Relaxed surfaces of Zr2Co2In (P4/mbm)

Miller indices refer to the conventional cell with roughly a = 7.2 Å, c = 3.4 Å. A slab's termination, or an adsorbate's site, needn't be the most stable one. Unless it was free, the lattice is the bulk crystal's, which may come from another functional.

A (201) slab (20 Co, 10 In and 20 Zr atoms), relaxed in r2SCAN:
50
Lattice="7.2299 0 0 0 9.8381 0 0 0 25.9576" pbc="T T F"
Co 6.377 1.389 7.661
Co 4.468 6.308 7.66
Zr 4.81 3.594 7.878
Zr 6.035 8.513 7.879
In 3.613 0.694 8.023
In 0.002 5.613 8.023
Zr 1.326 2.808 8.527
Zr 2.289 7.727 8.527
Co 0.871 0.152 8.623
Co 2.744 5.071 8.623
Co 6.372 3.593 9.878
Co 4.473 8.512 9.878
Zr 5.991 0.932 10.158
Zr 4.854 5.851 10.158
In 3.63 2.991 10.58
In 7.215 7.91 10.58
Zr 2.339 0.135 10.901
Zr 1.276 5.054 10.901
Co 0.86 2.394 11.095
Co 2.755 7.313 11.095
Co 4.47 0.976 12.428
Co 6.375 5.894 12.428
Zr 5.986 3.213 12.598
Zr 4.859 8.132 12.598
In 0 0.343 12.979
In 3.615 5.262 12.979
Zr 2.371 2.392 13.36
Zr 1.244 7.311 13.36
Co 0.854 4.63 13.53
Co 2.76 9.549 13.53
Co 4.475 3.211 14.862
Co 6.37 8.13 14.862
Zr 4.891 0.551 15.057
Zr 5.954 5.47 15.057
In 0.015 2.614 15.378
In 3.6 7.533 15.377
Zr 2.376 4.673 15.799
Zr 1.239 9.592 15.799
Co 2.757 2.012 16.079
Co 0.858 6.931 16.079
Co 6.359 0.535 17.334
Co 4.486 5.454 17.335
Zr 4.941 2.797 17.431
Zr 5.904 7.716 17.431
In 7.228 4.911 17.935
In 3.616 9.83 17.935
Zr 1.195 2.011 18.079
Zr 2.42 6.931 18.079
Co 2.762 4.217 18.297
Co 0.853 9.136 18.297

A (100) slab (8 Co, 4 In and 8 Zr atoms), relaxed in r2SCAN:
20
Lattice="3.3361 0 0 0 7.2299 0 0 0 28.3576" pbc="T T F"
Zr 0 6.141 7.774
Co 1.668 0.995 7.859
In 1.668 3.611 8.718
Co 1.668 6.302 9.651
Zr 0 1.208 9.993
Zr 0 4.837 11.165
Co 1.668 2.715 11.5
In 1.668 7.209 12.375
Co 1.668 4.421 13.22
Zr 0 2.324 13.634
Zr 0 5.939 14.724
Co 1.668 0.807 15.138
In 1.668 3.595 15.983
Co 1.668 6.33 16.858
Zr 0 1.223 17.193
Zr 0 4.824 18.365
Co 1.668 2.687 18.706
In 1.668 7.227 19.64
Co 1.668 4.611 20.498
Zr 0 2.526 20.584

A (110) slab (12 Co, 6 In and 12 Zr atoms, net moment 1.6 μB), relaxed in r2SCAN:
30
Lattice="3.3361 0 0 0 10.2247 0 0 0 30.337" pbc="T T F"
In 1.668 0.063 7.588
Zr 0 2.619 8.502
Co 1.668 7.829 8.798
Co 1.668 3.793 10.001
Zr 0 5.887 10.05
Co 1.668 1.325 10.083
Zr 0 9.375 10.145
Co 1.668 7.593 11.237
Zr 0 2.53 11.825
In 1.668 5.085 12.596
In 1.668 10.206 12.638
Zr 0 7.637 13.39
Co 1.668 2.55 13.965
Zr 0 0.767 15.168
Zr 0 4.321 15.168
Co 1.668 6.448 15.168
Co 1.668 8.85 15.168
Co 1.668 2.55 16.372
Zr 0 7.637 16.947
In 1.668 5.085 17.741
In 1.668 10.206 17.698
Zr 0 2.53 18.512
Co 1.668 7.593 19.1
Zr 0 9.375 20.192
Co 1.668 1.325 20.254
Co 1.668 3.793 20.336
Zr 0 5.887 20.287
Co 1.668 7.829 21.539
Zr 0 2.619 21.835
In 1.668 0.063 22.749

A (001) slab (16 Co, 8 In and 16 Zr atoms), relaxed in r2SCAN with the first 20 atoms held:
40
Lattice="7.2299 0 0 0 7.2299 0 0 0 26.6762" pbc="T T F"
Zr 2.359 1.256 10.836
Zr 5.974 2.359 10.836
Zr 1.256 4.871 10.836
Zr 4.871 5.974 10.836
In 0 0 12.504
Co 4.464 0.849 12.504
Co 0.849 2.766 12.504
In 3.615 3.615 12.504
Co 6.381 4.464 12.504
Co 2.766 6.381 12.504
Zr 2.359 1.256 14.172
Zr 5.974 2.359 14.172
Zr 1.256 4.871 14.172
Zr 4.871 5.974 14.172
In 0 0 15.84
Co 4.464 0.849 15.84
Co 0.849 2.766 15.84
In 3.615 3.615 15.84
Co 6.381 4.464 15.84
Co 2.766 6.381 15.84
Zr 2.431 1.184 7.733
Zr 6.046 2.431 7.733
Zr 1.184 4.799 7.733
Zr 4.799 6.046 7.733
Co 4.541 0.926 9.1
Co 0.926 2.689 9.099
Co 6.304 4.541 9.099
Co 2.689 6.304 9.1
In 0 0 9.19
In 3.615 3.615 9.19
Zr 2.365 1.25 17.507
Zr 5.981 2.366 17.507
Zr 1.249 4.864 17.507
Zr 4.865 5.98 17.507
Co 4.481 0.866 19.147
Co 0.866 2.749 19.149
Co 6.364 4.481 19.149
Co 2.749 6.364 19.147
In 0 0 19.152
In 3.615 3.615 19.152

A (211) slab (20 Co, 10 In and 20 Zr atoms, net moment 0.8 μB), relaxed in r2SCAN with the first 17 atoms held:
50
Lattice="7.9625 0 0 -2.7954 9.4326 0 0 0 25.8514" pbc="T T F"
In 4.468 4.864 11.386
Zr 6.308 2.421 12.144
Co 3.841 9.158 12.204
Co 0.559 6.715 12.274
In 1.186 1.12 12.547
Zr -2.052 7.434 12.498
Zr 1.628 4.239 12.596
Co -0.982 4.958 12.82
Co 3.698 2.515 12.89
Zr 1.231 9.252 12.95
In 3.07 6.809 13.708
Co 5.239 1.671 14.525
Zr 4.91 4.367 14.465
Co -0.839 8.661 14.596
Zr 4.513 9.38 14.819
In -0.212 3.066 14.869
Zr 0.23 6.184 14.918
Zr -1.572 8.048 7.647
Co 3.262 2.8 7.769
Co -1.315 5.5 7.76
In 1.234 6.612 7.825
Zr 0.756 3.533 8.01
Zr 4.39 0.24 8.134
Co 1.871 1.039 8.274
Co 3.677 8.003 8.266
Zr 4.097 5.403 8.363
In 5.856 2.894 8.937
Zr 7.691 0.493 9.819
Co 5.284 7.221 9.85
Co 2.011 4.758 9.898
Zr -0.662 5.457 10.2
Zr 3.037 2.291 10.268
In -0.219 8.603 10.309
Co 0.401 3.008 10.467
Co 5.085 0.564 10.553
Zr 2.645 7.299 10.644
Zr 2.607 1.779 15.192
Co 5.539 6.916 15.199
Co 2.277 4.453 15.259
In 1.682 8.754 16.14
Zr 3.455 6.262 16.737
Co 0.583 1.169 16.914
Co 3.87 3.599 16.902
Zr 5.905 1.977 17.015
Zr -1.181 8.121 17.126
In 6.307 5.033 17.276
Co 0.905 6.206 17.335
Co 4.273 8.864 17.341
Zr 1.183 3.648 17.481
In 3.054 1.311 18.169

A (111) slab (32 Co, 16 In and 32 Zr atoms, net moment 0.6 μB), relaxed in r2SCAN:
80
Lattice="7.9625 0 0 -2.7954 15.6777 0 0 0 26.1753" pbc="T T F"
Co -0.915 9.277 7.757
Co 0.58 11.06 7.764
Zr -1.967 11.702 8.171
Zr -0.674 3.854 8.283
Co 5.236 5.554 8.425
Co 3.877 13.484 8.396
In -0.192 6.847 8.818
In 3.072 10.747 8.819
In 4.429 2.883 8.862
In -1.584 14.744 8.86
Zr 6.321 0.367 9.014
Zr 2.655 5.431 9.028
Zr 4.926 8.158 8.982
Zr 1.245 13.355 8.966
Co 3.679 0.278 9.591
Co 2.306 8.042 9.569
Zr 1.606 1.999 9.936
Zr 0.237 9.791 9.943
Co 0.614 4.494 10.249
Co 5.538 10.334 10.248
Co 6.921 2.503 10.255
Co -0.728 12.337 10.254
Zr 4.569 12.863 10.717
Zr 5.927 5.024 10.779
Co 3.842 6.756 10.926
Co 2.48 14.619 10.895
In 7.763 0.182 11.707
Zr 4.916 1.52 11.696
In 3.058 4.084 11.734
Zr 1.232 6.645 11.68
In 6.342 8.015 11.734
Zr 3.504 9.362 11.66
In 1.684 11.947 11.708
Zr -0.137 14.506 11.677
Co 2.295 1.408 12.401
Co 0.886 9.264 12.498
Zr 0.208 3.148 12.636
Zr -1.179 11.002 12.606
Co 5.566 3.749 13.111
Co -0.838 5.613 13.113
Co 4.183 11.59 13.062
Co -2.221 13.454 13.065
Zr 3.137 14.056 13.539
Zr 4.525 6.202 13.569
Co 2.46 7.939 13.678
Co 3.846 0.117 13.775
In 4.966 9.188 14.441
In 0.287 13.119 14.441
Zr 1.225 0.005 14.48
In 6.34 1.344 14.468
Zr 3.482 2.697 14.498
In 1.662 5.256 14.467
Zr -0.159 7.842 14.515
Zr 2.114 10.558 14.495
Co -0.496 10.447 15.249
Co 0.866 2.584 15.28
Zr 5.381 12.179 15.396
Zr 6.739 4.341 15.458
Co 4.073 4.866 15.921
Co 5.77 6.869 15.927
Co 2.732 12.709 15.927
Co 4.387 14.701 15.92
Zr 3.109 7.412 16.232
Zr 1.739 15.204 16.239
Co 2.462 1.248 16.585
Co 1.039 9.161 16.607
Zr 0.691 11.772 17.147
Zr -0.181 1.158 17.161
Zr 2.1 3.848 17.209
Zr -1.58 9.045 17.193
In 4.93 2.46 17.315
In -1.084 14.32 17.314
In 0.274 6.456 17.357
In 3.538 10.356 17.358
Co -0.531 3.719 17.779
Co -1.891 11.649 17.75
Zr 4.02 13.349 17.893
Zr 5.313 5.501 18.004
Co 2.766 6.143 18.412
Co 4.26 7.926 18.418

A (210) slab (32 Co, 16 In and 32 Zr atoms, net moment 3.5 μB), relaxed in r2SCAN:
80
Lattice="3.3361 0 0 0 32.3332 0 0 0 28.0711" pbc="T T F"
In 1.668 3.094 7.642
Zr 0 0.366 7.743
Zr 0 16.498 7.852
Zr 0 12.882 8.321
Zr 0 29.095 8.319
Co 1.668 10.823 8.699
Co 1.668 27 8.693
Co 1.668 14.827 8.773
Co 1.668 31.032 8.76
In 1.668 8.067 9.233
In 1.668 24.263 9.234
Co 1.668 1.087 9.598
Co 1.668 5.254 9.575
Co 1.668 17.323 9.559
Co 1.668 21.571 9.654
Zr 0 19.346 10.219
Zr 0 3.182 10.264
Zr 0 10.333 10.739
Zr 0 26.513 10.738
In 1.668 12.949 10.886
Zr 0 15.595 10.873
In 1.668 29.125 10.876
Zr 0 31.76 10.889
Zr 0 6.519 11.364
Zr 0 22.652 11.407
Co 1.668 4.486 11.906
Co 1.668 20.595 11.892
Co 1.668 8.562 12.042
Co 1.668 24.709 12.033
In 1.668 1.628 12.419
In 1.668 17.79 12.397
Co 1.668 10.845 12.806
Co 1.668 27.001 12.799
Co 1.668 14.933 12.897
Co 1.668 31.099 12.904
Zr 0 12.851 13.507
Zr 0 29.02 13.494
Zr 0 3.822 13.972
In 1.668 6.479 14.021
Zr 0 19.96 13.961
Zr 0 9.14 14.11
In 1.668 22.621 14.05
Zr 0 25.278 14.099
Zr 0 0.08 14.577
Zr 0 16.249 14.564
Co 1.668 14.166 15.175
Co 1.668 30.334 15.167
Co 1.668 2.099 15.272
Co 1.668 18.255 15.265
In 1.668 11.309 15.674
In 1.668 27.472 15.653
Co 1.668 4.391 16.038
Co 1.668 20.538 16.029
Co 1.668 8.505 16.179
Co 1.668 24.614 16.165
Zr 0 6.448 16.664
Zr 0 22.581 16.707
Zr 0 13.505 17.198
In 1.668 16.15 17.185
Zr 0 29.673 17.182
In 1.668 32.308 17.195
Zr 0 2.587 17.333
Zr 0 18.767 17.333
Zr 0 25.918 17.807
Zr 0 9.754 17.852
Co 1.668 7.529 18.417
Co 1.668 11.777 18.512
Co 1.668 23.846 18.496
Co 1.668 28.012 18.473
In 1.668 4.837 18.837
In 1.668 21.033 18.838
Co 1.668 14.273 19.298
Co 1.668 30.402 19.311
Co 1.668 2.1 19.378
Co 1.668 18.277 19.372
Zr 0 0.004 19.752
Zr 0 16.218 19.75
Zr 0 12.602 20.219
Zr 0 28.734 20.328
In 1.668 26.006 20.429

A (310) slab (20 Co, 10 In and 20 Zr atoms, net moment 1.9 μB), relaxed in r2SCAN:
50
Lattice="3.3361 0 0 0 22.863 0 0 0 25.3581" pbc="T T F"
Co 1.668 20.514 7.531
Zr 0 9.531 7.904
Zr 0 13.257 7.893
Co 1.668 7.389 7.956
In 1.668 4.554 8.145
In 1.668 16.015 8.115
Co 1.668 1.76 8.21
Co 1.668 11.378 8.631
Zr 0 18.744 8.62
Zr 0 22.352 8.566
Co 1.668 13.669 9.771
Zr 0 6.614 9.908
Zr 0 2.666 10.061
Co 1.668 0.548 10.329
In 1.668 9.186 10.445
Co 1.668 17.71 10.396
In 1.668 20.574 10.484
Zr 0 11.795 10.827
Zr 0 15.563 10.769
Co 1.668 4.638 10.946
Co 1.668 6.814 12.017
Zr 0 18.725 12.334
Zr 0 22.512 12.304
Co 1.668 16.611 12.586
In 1.668 2.286 12.679
In 1.668 13.718 12.679
Co 1.668 10.824 12.772
Zr 0 8.711 13.024
Zr 0 4.923 13.054
Co 1.668 20.621 13.341
Co 1.668 22.798 14.412
Zr 0 15.641 14.531
Zr 0 11.873 14.589
In 1.668 6.861 14.875
In 1.668 18.25 14.913
Co 1.668 4.024 15.029
Co 1.668 9.726 14.962
Zr 0 1.906 15.297
Zr 0 20.821 15.451
Co 1.668 13.767 15.587
Zr 0 8.692 16.738
Co 1.668 16.057 16.727
Zr 0 5.083 16.792
Co 1.668 2.812 17.148
In 1.668 0.019 17.213
In 1.668 11.421 17.244
Co 1.668 20.047 17.402
Zr 0 14.178 17.465
Zr 0 17.904 17.454
Co 1.668 6.921 17.827
